Relaxed structures from a DFT study of Zr on S's site in free-standing monolayer 1T-ZrS2

They can include metastable forms and reference structures, such as a clean host or a free molecule. Learned potentials proposed many of the starting structures, and made any amorphous part.

A slab (S71Zr37, charge +2), relaxed in HSE06:
108
Lattice="22.0655 0 0 -11.0328 19.1093 0 0 0 19" pbc="T T F"
S 20.112 1.049 7.762
S -0.049 4.35 7.761
S 18.21 4.347 7.943
S 4.01 4.468 7.874
S 11.006 16.586 7.872
S 5.565 1.068 8.067
S 16.453 1.097 8.067
S -1.919 7.494 8.066
S 1.915 7.492 8.07
S -7.337 16.941 8.065
S 7.339 16.887 8.069
S 9.216 1.099 8.211
S 12.843 1.095 8.21
S 7.465 4.312 8.214
S 14.672 4.28 8.235
S 16.5 7.444 8.234
S 5.619 7.503 8.235
S -3.722 10.622 8.208
S -0.003 10.643 8.153
S 3.74 10.624 8.226
S 5.539 13.741 8.225
S 9.181 13.674 8.233
S 12.868 13.672 8.21
S -5.539 13.762 8.207
S -1.852 13.799 8.196
S 1.846 13.796 8.199
S -3.673 16.983 8.161
S -0.006 16.997 8.198
S 3.651 16.974 8.154
S 1.691 1.146 8.331
S 11.047 4.283 8.3
S 12.861 7.435 8.339
S 9.234 7.45 8.348
S 7.396 10.591 8.324
S 11.034 10.569 8.346
S 14.684 10.583 8.296
Zr 2 3.554 8.896
Zr 10.792 18.782 8.897
Zr 20.055 3.282 9.032
Zr -0.02 6.458 9.346
Zr 7.267 19.079 9.346
Zr -7.284 19.067 9.432
Zr 5.568 3.214 9.481
Zr 12.869 15.865 9.478
Zr 7.374 0.001 9.568
Zr 16.49 3.175 9.59
Zr -3.7 6.424 9.589
Zr 3.77 6.48 9.567
Zr -1.845 9.589 9.57
Zr 1.841 9.589 9.552
Zr -3.68 12.743 9.643
Zr -0.005 12.754 9.619
Zr 9.143 15.786 9.564
Zr -5.509 15.906 9.565
Zr -1.844 15.926 9.614
Zr 1.822 15.919 9.62
Zr 5.486 15.903 9.551
Zr -0.005 19.107 9.646
Zr 3.643 19.095 9.572
Zr 9.199 3.185 9.711
Zr 12.85 3.189 9.698
Zr 7.398 6.38 9.742
Zr 14.709 6.369 9.73
Zr 5.544 9.582 9.739
Zr 16.534 9.569 9.695
Zr 3.666 12.745 9.653
Zr 7.344 12.699 9.738
Zr 11.044 12.695 9.738
Zr 14.711 12.734 9.706
Zr 11.049 6.367 9.793
Zr 9.214 9.542 9.82
Zr 12.881 9.54 9.791
S 18.581 2.136 10.728
S -1.756 5.133 10.728
S 1.776 5.178 10.733
S 9.274 18.163 10.733
S 3.553 2.263 10.771
S -9.38 18.084 10.77
Zr 1.267 1.391 10.937
S 0.003 8.411 10.929
S 5.588 18.083 10.929
S 7.29 2.117 11.018
S 5.463 5.276 11.022
S 16.63 5.26 11.048
S -1.831 11.657 11.048
S 1.818 11.653 11.047
S -7.384 14.92 11.014
S -3.703 14.888 11.044
S 3.688 14.89 11.047
S 11.033 14.922 11.019
S 1.86 18.048 11.05
S -5.592 18.089 10.98
S -1.875 18.053 11.046
S 11.044 2.096 11.12
S 14.773 2.091 11.053
S -3.62 8.453 11.051
S 3.627 8.472 11.062
S -5.489 11.68 11.116
S -0.009 14.866 11.055
S 7.347 14.915 11.06
S 9.183 5.281 11.184
S 12.909 5.275 11.178
S 7.334 8.482 11.2
S 11.054 8.48 11.239
S 14.757 8.477 11.176
S 5.483 11.696 11.152
S 9.193 11.701 11.198
S 12.889 11.7 11.181

A slab (S71Zr37, charge +1, net moment 1 μB), relaxed in HSE06:
108
Lattice="22.0655 0 0 -11.0328 19.1093 0 0 0 19" pbc="T T F"
S 1.959 0.992 7.624
S 20.132 1.105 7.896
S -0.084 4.305 7.893
S 3.887 4.362 8.003
S 11.036 16.749 8.007
S 5.626 1.107 8.089
S 18.25 4.325 8.126
S -7.341 16.87 8.09
S 16.491 1.102 8.218
S -1.903 7.46 8.214
S 1.879 7.458 8.19
S 7.351 16.938 8.193
S -3.65 16.971 8.245
S 9.226 1.098 8.304
S 12.863 1.093 8.325
S 7.419 4.294 8.313
S 5.57 7.455 8.342
S -3.71 10.608 8.32
S 0.01 10.618 8.288
S 3.718 10.612 8.344
S 9.2 13.743 8.343
S 12.862 13.724 8.312
S -5.532 13.755 8.301
S -1.834 13.781 8.302
S 1.862 13.788 8.329
S 5.539 13.769 8.345
S 0.02 16.993 8.304
S 3.681 16.977 8.292
S 11.035 4.279 8.402
S 14.68 4.279 8.354
S 9.21 7.444 8.439
S 12.853 7.442 8.441
S 16.504 7.44 8.352
S 7.383 10.6 8.422
S 11.03 10.597 8.439
S 14.682 10.599 8.399
Zr 1.874 3.157 8.959
Zr -10.991 19.096 8.962
Zr -7.295 19.075 9.228
Zr 20.115 3.249 9.262
Zr 0.013 6.359 9.506
Zr 7.37 19.104 9.51
Zr 5.5 3.214 9.569
Zr 3.67 6.333 9.646
Zr 12.838 15.921 9.571
Zr 9.222 15.954 9.648
Zr 11.045 0.001 9.746
Zr 16.515 3.175 9.719
Zr -3.685 6.403 9.717
Zr -1.829 9.549 9.695
Zr 1.847 9.541 9.709
Zr -3.672 12.729 9.742
Zr 0.01 12.734 9.741
Zr -5.5 15.905 9.662
Zr -1.828 15.918 9.699
Zr 1.848 15.918 9.743
Zr 5.532 15.924 9.713
Zr -3.653 19.105 9.664
Zr 3.687 19.103 9.701
Zr 9.174 3.181 9.808
Zr 12.852 3.19 9.801
Zr 7.355 6.373 9.818
Zr 14.708 6.371 9.836
Zr 5.515 9.542 9.819
Zr 16.535 9.568 9.796
Zr 3.69 12.732 9.784
Zr 7.367 12.749 9.818
Zr 11.028 12.738 9.818
Zr -7.361 12.758 9.807
Zr 11.032 6.369 9.884
Zr 9.19 9.557 9.892
Zr 12.871 9.557 9.883
S 3.458 2.08 10.801
S 1.758 5.029 10.805
S -9.265 18.261 10.803
S 9.393 18.255 10.808
S 18.564 2.136 10.928
S -1.761 5.15 10.926
S -5.658 18.129 10.938
S 7.266 2.1 11.102
S 5.427 5.215 11.125
S 0.003 8.38 11.063
S 3.633 8.404 11.15
S -3.697 14.892 11.134
S -7.379 14.951 11.102
S 11.07 14.987 11.126
S -1.875 18.049 11.136
S 5.616 18.101 11.068
S 11.031 2.098 11.218
S 14.762 2.102 11.175
S 16.609 5.274 11.177
S -3.633 8.459 11.171
S 1.831 11.639 11.174
S -5.495 11.691 11.214
S -1.832 11.652 11.158
S 5.51 11.681 11.238
S -0.004 14.864 11.161
S 3.706 14.887 11.175
S 7.41 14.944 11.152
S 1.864 18.053 11.163
S 9.159 5.28 11.27
S 12.89 5.283 11.276
S 7.325 8.467 11.283
S 11.036 8.492 11.32
S 14.743 8.491 11.274
S 9.202 11.717 11.283
S 12.879 11.722 11.268
Zr 1.122 1.476 11.376

A slab (S71Zr37, charge +1, net moment 3 μB), relaxed in HSE06:
108
Lattice="22.0655 0 0 -11.0328 19.1093 0 0 0 19" pbc="T T F"
S 0 4.397 7.603
S 1.825 0.97 7.828
S 20.241 0.97 7.828
S 3.805 4.353 7.866
S 18.261 4.353 7.867
S 5.533 1.073 8.036
S 16.533 1.074 8.036
S -1.871 7.507 7.987
S 1.871 7.507 7.987
S 11.033 16.846 8.034
S 9.201 1.086 8.132
S 12.864 1.086 8.132
S 7.376 4.277 8.125
S 14.69 4.277 8.125
S 5.556 7.475 8.13
S 16.51 7.475 8.131
S 0 10.646 8.117
S -7.375 16.92 8.097
S 7.376 16.92 8.096
S -3.68 16.98 8.125
S 0 16.994 8.146
S 3.68 16.98 8.124
S 11.033 4.274 8.178
S 9.204 7.453 8.22
S 12.862 7.453 8.22
S -3.709 10.632 8.159
S 3.709 10.632 8.158
S 7.375 10.615 8.227
S 14.691 10.615 8.228
S -5.537 13.78 8.181
S -1.848 13.803 8.16
S 1.847 13.803 8.159
S 5.537 13.78 8.18
S 9.209 13.771 8.22
S 12.857 13.771 8.221
S 11.033 10.615 8.262
Zr -1.829 3.209 8.919
Zr 1.829 3.209 8.919
Zr 11.033 18.955 9.221
Zr 0 6.368 9.301
Zr 3.683 0.005 9.396
Zr 18.383 0.005 9.396
Zr -3.657 6.374 9.414
Zr 3.657 6.374 9.413
Zr 7.354 0.014 9.523
Zr 14.712 0.014 9.523
Zr 5.492 3.205 9.472
Zr 16.574 3.206 9.473
Zr -1.834 9.556 9.522
Zr 1.834 9.556 9.521
Zr 11.033 0.015 9.57
Zr 9.186 3.199 9.589
Zr 12.879 3.199 9.588
Zr 7.34 6.37 9.605
Zr 11.033 6.37 9.648
Zr 14.726 6.37 9.605
Zr -5.501 9.546 9.633
Zr 5.501 9.546 9.632
Zr -3.673 12.742 9.605
Zr 0 12.744 9.584
Zr 3.673 12.742 9.604
Zr -9.162 15.885 9.612
Zr -5.507 15.928 9.556
Zr -1.836 15.932 9.576
Zr 1.836 15.932 9.575
Zr 5.507 15.928 9.555
Zr 9.162 15.885 9.612
Zr 9.191 9.544 9.687
Zr 12.874 9.545 9.688
Zr 7.346 12.716 9.65
Zr 11.033 12.724 9.696
Zr 14.719 12.716 9.651
S 3.436 2.192 10.703
S 18.63 2.192 10.703
S -1.798 5.151 10.755
S 1.798 5.152 10.754
S -9.271 18.174 10.842
S 9.271 18.174 10.842
S 5.43 5.281 10.934
S 16.635 5.281 10.935
S 0 8.374 10.888
S -5.585 18.109 10.921
S 5.585 18.109 10.92
S 7.277 2.138 10.952
S 11.033 2.128 11.011
S 14.789 2.138 10.952
S 9.168 5.293 11.047
S 12.898 5.292 11.047
S -3.627 8.427 10.961
S 3.628 8.427 10.96
S -1.828 11.65 11.003
S 1.828 11.649 11.003
S -7.347 14.906 11.045
S -3.686 14.889 11.013
S 0 14.876 11.011
S 3.686 14.889 11.012
S 7.347 14.906 11.044
S -1.864 18.075 10.986
S 1.865 18.075 10.985
S 7.32 8.466 11.074
S 11.033 8.476 11.111
S 14.745 8.466 11.075
S -5.495 11.678 11.065
S 5.495 11.678 11.064
S 9.178 11.683 11.113
S 12.887 11.683 11.114
S 11.033 14.913 11.058
Zr 0 3.568 11.397

A slab (S71Zr37, charge +1, net moment 1 μB), relaxed in HSE06:
108
Lattice="22.0655 0 0 -11.0328 19.1093 0 0 0 19" pbc="T T F"
S 0 4.387 7.581
S 1.821 0.98 7.845
S 20.244 0.98 7.844
S 3.796 4.356 7.907
S 18.268 4.356 7.906
S -1.891 7.51 7.987
S 1.891 7.51 7.987
S 11.033 16.82 8.034
S 5.528 1.079 8.06
S 16.537 1.079 8.06
S 0 10.648 8.116
S -7.377 16.922 8.115
S 7.377 16.922 8.115
S -3.681 16.986 8.139
S 3.682 16.986 8.139
S 9.199 1.091 8.157
S 12.867 1.091 8.157
S 7.372 4.28 8.159
S 11.033 4.276 8.211
S 14.693 4.28 8.159
S 5.556 7.472 8.159
S 16.51 7.472 8.158
S -3.715 10.631 8.169
S 3.715 10.631 8.17
S -5.541 13.778 8.196
S -1.849 13.806 8.167
S 1.849 13.806 8.167
S 5.541 13.778 8.196
S 9.21 13.763 8.243
S 12.856 13.763 8.243
S 0 17.001 8.16
S 9.201 7.451 8.257
S 12.864 7.451 8.256
S 7.377 10.611 8.254
S 11.033 10.61 8.295
S 14.689 10.611 8.254
Zr -1.811 3.215 8.937
Zr 1.811 3.214 8.938
Zr 11.033 18.924 9.203
Zr -0.001 6.365 9.256
Zr 3.682 0.007 9.421
Zr 18.384 0.007 9.421
Zr -3.657 6.382 9.448
Zr 3.658 6.382 9.448
Zr 7.353 0.018 9.546
Zr 14.713 0.018 9.546
Zr 5.482 3.205 9.502
Zr 16.584 3.205 9.503
Zr -1.828 9.555 9.522
Zr 1.828 9.555 9.522
Zr 11.033 0.019 9.592
Zr 9.183 3.201 9.62
Zr 12.883 3.201 9.62
Zr 7.336 6.367 9.644
Zr 14.73 6.367 9.643
Zr -3.671 12.741 9.613
Zr 0 12.748 9.587
Zr 3.671 12.741 9.613
Zr -9.157 15.875 9.631
Zr -5.505 15.929 9.566
Zr -1.837 15.935 9.585
Zr 1.836 15.935 9.585
Zr 5.505 15.929 9.566
Zr 9.157 15.875 9.63
Zr 11.033 6.367 9.681
Zr -5.5 9.546 9.653
Zr 5.5 9.547 9.654
Zr 9.191 9.54 9.721
Zr 12.874 9.54 9.721
Zr 7.344 12.713 9.674
Zr 11.033 12.719 9.728
Zr 14.722 12.713 9.674
S 3.427 2.191 10.729
S 18.64 2.191 10.729
S -1.775 5.162 10.785
S 1.774 5.162 10.786
S -9.283 18.174 10.848
S 9.283 18.174 10.848
S 0 8.36 10.878
S -5.588 18.107 10.939
S 5.588 18.107 10.939
S 7.273 2.135 10.979
S 11.033 2.125 11.037
S 14.793 2.135 10.979
S 5.424 5.279 10.969
S 16.642 5.279 10.968
S -3.617 8.434 10.98
S 3.617 8.434 10.98
S -1.824 11.648 11.007
S 1.824 11.648 11.006
S -3.684 14.889 11.022
S 0 14.875 11.018
S 3.684 14.888 11.022
S -1.865 18.072 11.003
S 1.865 18.072 11.003
S 9.167 5.29 11.083
S 12.899 5.29 11.082
S 7.314 8.47 11.106
S 11.033 8.476 11.145
S 14.752 8.47 11.106
S -5.489 11.68 11.083
S 5.489 11.68 11.083
S 9.175 11.685 11.142
S 12.891 11.685 11.142
S -7.344 14.906 11.063
S 7.344 14.906 11.063
S 11.033 14.914 11.078
Zr 0 3.582 11.419

A slab (S71Zr37, net moment 2 μB), relaxed in HSE06:
108
Lattice="22.0655 0 0 -11.0328 19.1093 0 0 0 19" pbc="T T F"
S 19.76 1.248 7.581
S -0.041 4.31 7.868
S 11.091 16.552 7.891
S 18.142 4.374 8.05
S -1.92 7.497 8.136
S 16.402 1.116 8.247
S 3.92 4.331 8.17
S 1.931 7.48 8.179
S 0.024 10.652 8.245
S -7.277 16.941 8.206
S 7.429 16.985 8.226
S 1.722 0.923 8.338
S 16.451 7.437 8.335
S -3.717 10.616 8.293
S 3.761 10.635 8.35
S 12.886 13.66 8.325
S -5.496 13.755 8.304
S -1.811 13.821 8.322
S 1.889 13.831 8.34
S 3.688 17.021 8.349
Zr 10.558 18.909 8.297
S 5.573 1.053 8.382
S 14.605 4.272 8.416
S 5.58 7.444 8.423
S 14.668 10.55 8.389
S 9.208 13.724 8.363
S 5.583 13.793 8.364
S -3.622 17.003 8.351
S 0.026 17.03 8.412
S 9.212 1.09 8.494
S 12.835 1.096 8.465
S 7.342 4.222 8.537
S 9.175 7.41 8.549
S 12.806 7.412 8.499
S 7.395 10.608 8.472
S 11.007 10.567 8.483
S 10.985 4.249 8.55
Zr 20.033 3.317 9.112
Zr 1.889 3.376 9.152
Zr -0.025 6.424 9.428
Zr 18.307 0.085 9.485
Zr -9.098 15.889 9.602
Zr 9.269 15.869 9.645
Zr 16.469 3.217 9.736
Zr -3.708 6.43 9.666
Zr 3.685 6.422 9.75
Zr -1.831 9.57 9.652
Zr 1.839 9.583 9.665
Zr -3.644 12.722 9.743
Zr 0.025 12.75 9.738
Zr -5.451 15.885 9.704
Zr 5.551 15.953 9.714
Zr -7.301 18.996 9.747
Zr 14.687 0.014 9.831
Zr 16.543 9.559 9.785
Zr -7.328 12.712 9.773
Zr 3.693 12.761 9.779
Zr -1.798 15.916 9.807
Zr 1.868 15.934 9.804
Zr -3.692 19.085 9.849
Zr 11.021 0 9.924
Zr 5.357 3.105 9.876
Zr 12.818 3.186 9.946
Zr 14.69 6.374 9.883
Zr 12.866 9.533 9.914
Zr 5.529 9.566 9.87
Zr 7.37 12.743 9.884
Zr 11.068 12.713 9.856
Zr 9.111 3.161 9.988
Zr 7.32 6.32 9.956
Zr 11.003 6.35 9.989
Zr 9.185 9.536 9.97
S 9.635 18.486 10.572
Zr 0.903 0.824 10.759
S -1.793 5.166 10.827
S 18.59 2.19 10.871
S 1.691 5.175 10.876
S 3.253 2.11 10.986
S -0.012 8.409 11.017
S -3.624 8.465 11.145
S -1.813 11.64 11.149
S -7.336 14.85 11.125
S 11.055 14.956 11.127
S 5.668 18.129 11.111
S 16.618 5.303 11.189
S 3.601 8.478 11.198
S -5.476 11.667 11.21
S 1.843 11.656 11.173
S -3.677 14.833 11.188
S 0.031 14.839 11.225
S 3.751 14.901 11.2
S 7.448 14.983 11.17
S -9.021 17.805 11.21
S -5.52 17.965 11.234
S 7.246 2.07 11.335
S 14.785 2.138 11.279
S 5.371 5.29 11.283
S 14.75 8.501 11.299
S 5.505 11.71 11.278
S 9.209 11.724 11.332
S 12.907 11.707 11.287
S -1.852 17.999 11.297
S 1.884 18.031 11.291
S 11.026 2.101 11.387
S 9.142 5.297 11.419
S 12.892 5.311 11.379
S 7.305 8.5 11.362
S 11.04 8.506 11.395

A slab (S71Zr37, net moment 2 μB), relaxed in HSE06:
108
Lattice="22.0655 0 0 -11.0328 19.1093 0 0 0 19" pbc="T T F"
S 20.097 1.061 7.831
S -0.06 4.359 7.835
S 3.995 4.465 7.871
S 11.001 16.602 7.865
S 18.268 4.316 8.021
S 5.562 1.033 8.091
S 16.462 1.091 8.099
S -1.907 7.49 8.1
S 1.896 7.503 8.09
S 7.321 16.901 8.088
S -7.306 16.962 8.087
S 9.212 1.073 8.21
S 12.847 1.077 8.22
S 7.451 4.287 8.178
S 14.692 4.261 8.229
S 16.527 7.438 8.228
S 5.601 7.508 8.184
S -3.703 10.629 8.218
S -0.008 10.648 8.176
S 3.722 10.633 8.218
S 9.169 13.689 8.181
S 12.884 13.695 8.171
S -5.517 13.779 8.206
S -1.846 13.807 8.226
S 1.838 13.802 8.211
S 5.524 13.754 8.217
S -3.665 16.981 8.193
S -0.009 16.99 8.227
S 3.646 16.977 8.177
S 11.053 4.264 8.255
S 9.234 7.446 8.273
S 12.878 7.426 8.27
S 7.382 10.6 8.263
S 11.039 10.572 8.27
S 14.705 10.587 8.251
S 1.689 1.149 8.353
Zr 10.797 18.777 8.949
Zr 2.01 3.556 8.957
Zr 20.11 3.252 9.18
Zr -0.011 6.455 9.407
Zr 7.276 19.076 9.404
Zr 5.517 3.171 9.478
Zr -9.184 15.931 9.469
Zr 7.35 0.007 9.594
Zr 16.508 3.174 9.617
Zr -3.688 6.41 9.618
Zr 3.783 6.481 9.564
Zr -1.847 9.587 9.603
Zr 1.846 9.587 9.569
Zr -0.005 12.754 9.648
Zr 9.152 15.778 9.56
Zr -5.527 15.925 9.59
Zr 1.824 15.922 9.649
Zr 5.492 15.902 9.568
Zr -7.323 19.09 9.561
Zr 3.646 19.099 9.605
Zr 11.02 0.001 9.668
Zr 9.177 3.184 9.669
Zr 12.849 3.189 9.681
Zr 7.39 6.36 9.668
Zr 11.045 6.366 9.718
Zr 14.711 6.369 9.694
Zr 9.219 9.54 9.738
Zr 12.881 9.546 9.716
Zr 5.555 9.58 9.704
Zr 16.534 9.571 9.678
Zr -3.685 12.75 9.665
Zr 3.669 12.744 9.656
Zr 7.353 12.693 9.702
Zr 11.059 12.715 9.663
Zr -7.364 12.755 9.664
Zr -1.849 15.93 9.658
S 18.554 2.117 10.816
S 3.551 2.301 10.781
S -1.751 5.168 10.817
S 1.803 5.209 10.782
S -9.412 18.065 10.774
S 9.265 18.129 10.776
Zr 1.263 1.389 10.934
S 7.3 2.132 11.027
S 5.493 5.301 11.001
S 0.012 8.432 10.969
S -7.392 14.906 11.021
S 11.028 14.886 10.995
S 5.577 18.067 10.968
S 11.04 2.114 11.107
S 14.758 2.103 11.072
S 9.187 5.293 11.134
S 12.898 5.288 11.137
S 16.61 5.273 11.07
S -3.636 8.463 11.071
S 3.651 8.481 11.06
S 7.357 8.48 11.135
S 14.741 8.48 11.135
S -5.506 11.677 11.103
S -1.832 11.66 11.083
S 1.832 11.656 11.065
S 5.502 11.687 11.139
S 9.207 11.685 11.133
S 12.881 11.692 11.129
S -3.704 14.881 11.073
S -0.004 14.865 11.093
S 3.694 14.88 11.065
S 7.354 14.892 11.058
S 1.858 18.05 11.085
S -5.569 18.076 11.051
S -1.867 18.059 11.076
S 11.054 8.482 11.169

A slab (S71Zr37, net moment 2 μB), relaxed in HSE06:
108
Lattice="22.0655 0 0 -11.0328 19.1093 0 0 0 19" pbc="T T F"
S 0 4.387 7.61
S 1.83 0.975 7.869
S 20.236 0.975 7.869
S 3.827 4.359 7.902
S 18.239 4.359 7.902
S -1.875 7.522 8.013
S 1.875 7.521 8.013
S 5.54 1.073 8.073
S 16.526 1.073 8.073
S 11.033 16.846 8.06
S -7.369 16.922 8.133
S 7.369 16.922 8.132
S 9.203 1.085 8.181
S 12.862 1.086 8.181
S 7.381 4.272 8.162
S 11.033 4.273 8.221
S 14.685 4.272 8.162
S 9.205 7.45 8.249
S 12.861 7.45 8.249
S 5.55 7.47 8.162
S 16.516 7.47 8.163
S -3.703 10.635 8.195
S 3.703 10.635 8.195
S 0 10.651 8.162
S -5.53 13.782 8.218
S -1.847 13.808 8.206
S 1.847 13.808 8.206
S 5.53 13.782 8.218
S 9.206 13.774 8.246
S 12.86 13.774 8.247
S -3.676 16.983 8.171
S 0 16.997 8.197
S 3.676 16.983 8.17
S 7.372 10.617 8.255
S 11.033 10.614 8.284
S 14.694 10.617 8.255
Zr -1.816 3.243 8.972
Zr 1.816 3.243 8.973
Zr 11.033 18.969 9.239
Zr 0 6.37 9.322
Zr 3.674 0.028 9.433
Zr 18.392 0.028 9.432
Zr 5.474 3.216 9.515
Zr 16.591 3.216 9.515
Zr -3.608 6.333 9.465
Zr 3.609 6.333 9.465
Zr 7.347 0.021 9.573
Zr 11.033 0.02 9.623
Zr 14.719 0.021 9.572
Zr 9.179 3.205 9.636
Zr 12.886 3.205 9.636
Zr 7.319 6.372 9.625
Zr 14.747 6.372 9.625
Zr -1.834 9.541 9.566
Zr 1.834 9.541 9.566
Zr 0 12.737 9.628
Zr 3.674 12.737 9.65
Zr -9.161 15.893 9.638
Zr -5.511 15.935 9.596
Zr -1.837 15.933 9.626
Zr 1.837 15.933 9.626
Zr 5.511 15.935 9.595
Zr 9.161 15.893 9.638
Zr 11.033 6.369 9.685
Zr -5.483 9.518 9.657
Zr 5.484 9.519 9.657
Zr 9.187 9.542 9.706
Zr 12.879 9.542 9.706
Zr -3.674 12.737 9.65
Zr 7.34 12.709 9.678
Zr 11.033 12.728 9.713
Zr 14.725 12.708 9.679
S 3.452 2.189 10.748
S 18.614 2.189 10.748
S -1.783 5.148 10.8
S 1.783 5.149 10.8
S 0 8.37 10.931
S -9.275 18.173 10.874
S 9.275 18.173 10.873
S 7.279 2.142 10.997
S 14.787 2.142 10.997
S 5.431 5.284 10.982
S 16.635 5.283 10.982
S -3.626 8.437 11.006
S 3.626 8.437 11.006
S -1.828 11.652 11.048
S 1.829 11.652 11.047
S -5.587 18.109 10.963
S -1.866 18.076 11.036
S 1.866 18.076 11.035
S 5.587 18.109 10.962
S 11.033 2.132 11.059
S 9.164 5.302 11.082
S 12.901 5.302 11.083
S 7.321 8.467 11.102
S 11.033 8.484 11.137
S 14.745 8.467 11.102
S -5.5 11.676 11.097
S 5.5 11.676 11.097
S 9.181 11.683 11.136
S 12.885 11.683 11.136
S -7.352 14.905 11.076
S -3.69 14.889 11.057
S 0 14.877 11.059
S 3.69 14.889 11.056
S 7.352 14.905 11.075
S 11.033 14.91 11.083
Zr 0 3.565 11.39

A slab (S71Zr37), relaxed in HSE06:
108
Lattice="22.0655 0 0 -11.0328 19.1093 0 0 0 19" pbc="T T F"
S 20.053 1.072 7.831
S -0.094 4.392 7.833
S 3.974 4.445 7.892
S 11.009 16.631 7.887
S 16.457 1.088 8.139
S 18.336 4.276 8.112
S -1.907 7.497 8.139
S 1.89 7.508 8.082
S 7.314 16.904 8.08
S 5.558 1.003 8.171
S 7.444 4.266 8.207
S 5.602 7.504 8.185
S 3.719 10.638 8.216
S -0.023 10.657 8.21
S 9.172 13.69 8.181
S 12.899 13.714 8.2
S 1.824 13.81 8.248
S 5.518 13.754 8.215
S -7.282 16.982 8.168
S 3.63 16.987 8.211
S 9.205 1.06 8.283
S 12.841 1.072 8.275
S 11.056 4.249 8.296
S 14.7 4.254 8.265
S 9.241 7.437 8.276
S 12.885 7.422 8.297
S 16.537 7.435 8.263
S -3.701 10.637 8.271
S 7.384 10.598 8.26
S 11.05 10.571 8.273
S 14.72 10.594 8.291
S -5.508 13.793 8.278
S -1.858 13.816 8.29
S -3.666 16.981 8.282
S -0.022 16.997 8.292
S 1.759 1.108 8.371
Zr 1.945 3.524 8.956
Zr 10.793 18.848 8.952
Zr -1.804 3.165 9.325
Zr 0.004 6.447 9.423
Zr 7.29 19.068 9.422
Zr 5.468 3.157 9.52
Zr 3.76 6.453 9.546
Zr 9.164 15.812 9.542
Zr -9.194 15.979 9.514
Zr 16.573 3.179 9.628
Zr -3.66 6.353 9.628
Zr 1.844 9.587 9.572
Zr 5.491 15.904 9.57
Zr 7.343 0.016 9.683
Zr 11.022 0.008 9.741
Zr 14.69 0.003 9.658
Zr 9.164 3.184 9.71
Zr 12.869 3.188 9.728
Zr 7.376 6.346 9.661
Zr 11.045 6.361 9.729
Zr 14.726 6.361 9.711
Zr 9.217 9.541 9.731
Zr 12.885 9.55 9.726
Zr -1.851 9.571 9.655
Zr 5.552 9.568 9.697
Zr 16.545 9.556 9.723
Zr -3.689 12.745 9.737
Zr 3.671 12.743 9.662
Zr 7.362 12.702 9.695
Zr 11.064 12.733 9.655
Zr -7.369 12.766 9.703
Zr -0.011 12.753 9.687
Zr -5.536 15.928 9.679
Zr -1.857 15.935 9.738
Zr 1.821 15.927 9.688
Zr -7.321 19.089 9.685
S 3.512 2.335 10.831
S 1.807 5.222 10.783
S -9.46 18.082 10.827
S 9.254 18.117 10.78
Zr 1.21 1.422 10.948
S 18.554 2.078 10.877
S -1.717 5.187 10.877
S 5.482 5.318 11.01
S 0.03 8.437 10.989
S 3.652 8.477 11.043
S 7.358 14.893 11.04
S 11.008 14.887 11.005
S 5.581 18.05 10.989
S 14.776 2.108 11.101
S 7.291 2.151 11.082
S 9.178 5.309 11.144
S 16.616 5.27 11.092
S -3.633 8.445 11.098
S 7.353 8.482 11.127
S -1.825 11.656 11.128
S 1.843 11.652 11.081
S 5.506 11.685 11.122
S 9.203 11.687 11.125
S 12.863 11.693 11.139
S -7.412 14.903 11.076
S 0.011 14.856 11.141
S 3.703 14.873 11.081
S 1.865 18.046 11.13
S 11.039 2.13 11.157
S 12.897 5.301 11.163
S 11.047 8.486 11.169
S 14.73 8.476 11.161
S -5.52 11.67 11.152
S -3.701 14.873 11.153
S -5.554 18.067 11.153
S -1.86 18.062 11.156
